Relaxed structures from a DFT study of As on Mo's site in Mo (Im-3m)

They can include metastable forms and reference structures, such as a clean host or a free molecule. Learned potentials proposed many of the starting structures, and made any amorphous part.

A periodic cell (AsMo215), relaxed in r2SCAN:
216
Lattice="-9.4532 9.4532 9.4532 9.4532 -9.4532 9.4532 9.4532 9.4532 -9.4532" pbc="T T T"
Mo 7.867 7.867 -7.867
Mo 6.304 6.304 -6.304
Mo 9.453 6.299 -6.299
Mo 6.299 9.453 -6.299
Mo 4.727 4.727 -4.727
Mo 7.879 4.729 -4.729
Mo 11.027 4.729 -4.729
Mo 4.729 7.879 -4.729
Mo 7.877 7.877 -4.725
Mo 4.729 11.027 -4.729
Mo 9.453 3.15 -3.15
Mo 6.303 6.303 -3.155
Mo 9.453 6.302 -3.151
Mo 3.15 9.453 -3.15
Mo 6.302 9.453 -3.151
Mo 3.149 3.149 -3.149
Mo 6.298 3.15 -3.15
Mo 12.608 3.15 -3.15
Mo 3.15 6.298 -3.15
Mo 3.15 12.608 -3.15
Mo 1.586 1.586 -1.586
Mo 4.729 1.576 -1.576
Mo 7.876 1.575 -1.575
Mo 11.03 1.575 -1.575
Mo 14.178 1.576 -1.576
Mo 1.576 4.729 -1.576
Mo 4.724 4.724 -1.574
Mo 7.877 4.727 -1.576
Mo 11.029 4.727 -1.576
Mo 1.575 7.876 -1.575
Mo 4.727 7.877 -1.576
Mo 7.878 7.878 -1.577
Mo 1.575 11.03 -1.575
Mo 4.727 11.029 -1.576
Mo 1.576 14.178 -1.576
As 0 0 0
Mo 3.141 0 0
Mo 6.287 0 0
Mo 9.453 0 0
Mo 12.619 0 0
Mo 15.766 0 0
Mo 0 3.141 0
Mo 3.154 3.154 0
Mo 6.302 3.151 0
Mo 9.453 3.151 0
Mo 12.604 3.151 0
Mo 0 6.287 0
Mo 3.151 6.302 0
Mo 6.303 6.303 0
Mo 9.453 6.302 0
Mo 0 9.453 0
Mo 3.151 9.453 0
Mo 6.302 9.453 0
Mo 0 12.619 0
Mo 3.151 12.604 0
Mo 0 15.766 0
Mo 1.586 -1.586 1.586
Mo 4.729 -1.576 1.576
Mo 7.876 -1.575 1.575
Mo 11.03 -1.575 1.575
Mo 14.178 -1.576 1.576
Mo -1.586 1.586 1.586
Mo 1.586 1.586 1.586
Mo 4.729 1.576 1.576
Mo 7.876 1.575 1.575
Mo 11.03 1.575 1.575
Mo 14.178 1.576 1.576
Mo -1.576 4.729 1.576
Mo 1.576 4.729 1.576
Mo 4.724 4.724 1.574
Mo 7.877 4.727 1.576
Mo 11.029 4.727 1.576
Mo -1.575 7.876 1.575
Mo 1.575 7.876 1.575
Mo 4.727 7.877 1.576
Mo 7.878 7.878 1.577
Mo -1.575 11.03 1.575
Mo 1.575 11.03 1.575
Mo 4.727 11.029 1.576
Mo -1.576 14.178 1.576
Mo 1.576 14.178 1.576
Mo 3.149 -3.149 3.149
Mo 6.298 -3.15 3.15
Mo 12.608 -3.15 3.15
Mo 0 0 3.141
Mo -3.149 3.149 3.149
Mo 3.149 3.149 3.149
Mo 6.298 3.15 3.15
Mo 12.608 3.15 3.15
Mo -3.15 6.298 3.15
Mo 3.15 6.298 3.15
Mo -3.15 12.608 3.15
Mo 3.15 12.608 3.15
Mo 9.453 -3.15 3.15
Mo 3.154 0 3.154
Mo 6.302 0 3.151
Mo 9.453 0 3.151
Mo 12.604 0 3.151
Mo 0 3.154 3.154
Mo 9.453 3.15 3.15
Mo 0 6.302 3.151
Mo 6.303 6.303 3.155
Mo 9.453 6.302 3.151
Mo -3.15 9.453 3.15
Mo 0 9.453 3.151
Mo 3.15 9.453 3.15
Mo 6.302 9.453 3.151
Mo 0 12.604 3.151
Mo 4.727 -4.727 4.727
Mo 7.879 -4.729 4.729
Mo 11.027 -4.729 4.729
Mo 1.576 -1.576 4.729
Mo 4.724 -1.574 4.724
Mo 7.877 -1.576 4.727
Mo 11.029 -1.576 4.727
Mo -1.576 1.576 4.729
Mo 1.576 1.576 4.729
Mo 4.724 1.574 4.724
Mo 7.877 1.576 4.727
Mo 11.029 1.576 4.727
Mo -4.727 4.727 4.727
Mo -1.574 4.724 4.724
Mo 1.574 4.724 4.724
Mo 4.727 4.727 4.727
Mo 7.879 4.729 4.729
Mo 11.027 4.729 4.729
Mo -4.729 7.879 4.729
Mo -1.576 7.877 4.727
Mo 1.576 7.877 4.727
Mo 4.729 7.879 4.729
Mo 7.877 7.877 4.725
Mo -4.729 11.027 4.729
Mo -1.576 11.029 4.727
Mo 1.576 11.029 4.727
Mo 4.729 11.027 4.729
Mo 6.304 -6.304 6.304
Mo 9.453 -6.299 6.299
Mo 6.303 -3.155 6.303
Mo 9.453 -3.151 6.302
Mo 3.15 -3.15 6.298
Mo 0 0 6.287
Mo 3.151 0 6.302
Mo 6.303 0 6.303
Mo 9.453 0 6.302
Mo -3.15 3.15 6.298
Mo 3.15 3.15 6.298
Mo 0 3.151 6.302
Mo 6.303 3.155 6.303
Mo 9.453 3.151 6.302
Mo -6.304 6.304 6.304
Mo -3.155 6.303 6.303
Mo 0 6.303 6.303
Mo 3.155 6.303 6.303
Mo 6.304 6.304 6.304
Mo 9.453 6.299 6.299
Mo -6.299 9.453 6.299
Mo -3.151 9.453 6.302
Mo 0 9.453 6.302
Mo 3.151 9.453 6.302
Mo 6.299 9.453 6.299
Mo 7.867 -7.867 7.867
Mo 4.729 -4.729 7.879
Mo 7.877 -4.725 7.877
Mo 1.575 -1.575 7.876
Mo 4.727 -1.576 7.877
Mo 7.878 -1.577 7.878
Mo -1.575 1.575 7.876
Mo 1.575 1.575 7.876
Mo 4.727 1.576 7.877
Mo 7.878 1.577 7.878
Mo -4.729 4.729 7.879
Mo -1.576 4.727 7.877
Mo 1.576 4.727 7.877
Mo 4.729 4.729 7.879
Mo 7.877 4.725 7.877
Mo -7.867 7.867 7.867
Mo -4.725 7.877 7.877
Mo -1.577 7.878 7.878
Mo 1.577 7.878 7.878
Mo 4.725 7.877 7.877
Mo 7.867 7.867 7.867
Mo 6.299 -6.299 9.453
Mo 3.15 -3.15 9.453
Mo 6.302 -3.151 9.453
Mo 0 0 9.453
Mo 3.151 0 9.453
Mo 6.302 0 9.453
Mo -3.15 3.15 9.453
Mo 0 3.151 9.453
Mo 3.15 3.15 9.453
Mo 6.302 3.151 9.453
Mo -6.299 6.299 9.453
Mo -3.151 6.302 9.453
Mo 0 6.302 9.453
Mo 3.151 6.302 9.453
Mo 6.299 6.299 9.453
Mo 4.729 -4.729 11.027
Mo 1.575 -1.575 11.03
Mo 4.727 -1.576 11.029
Mo -1.575 1.575 11.03
Mo 1.575 1.575 11.03
Mo 4.727 1.576 11.029
Mo -4.729 4.729 11.027
Mo -1.576 4.727 11.029
Mo 1.576 4.727 11.029
Mo 4.729 4.729 11.027
Mo 3.15 -3.15 12.608
Mo 0 0 12.619
Mo 3.151 0 12.604
Mo -3.15 3.15 12.608
Mo 3.15 3.15 12.608
Mo 0 3.151 12.604
Mo 1.576 -1.576 14.178
Mo -1.576 1.576 14.178
Mo 1.576 1.576 14.178
Mo 0 0 15.766
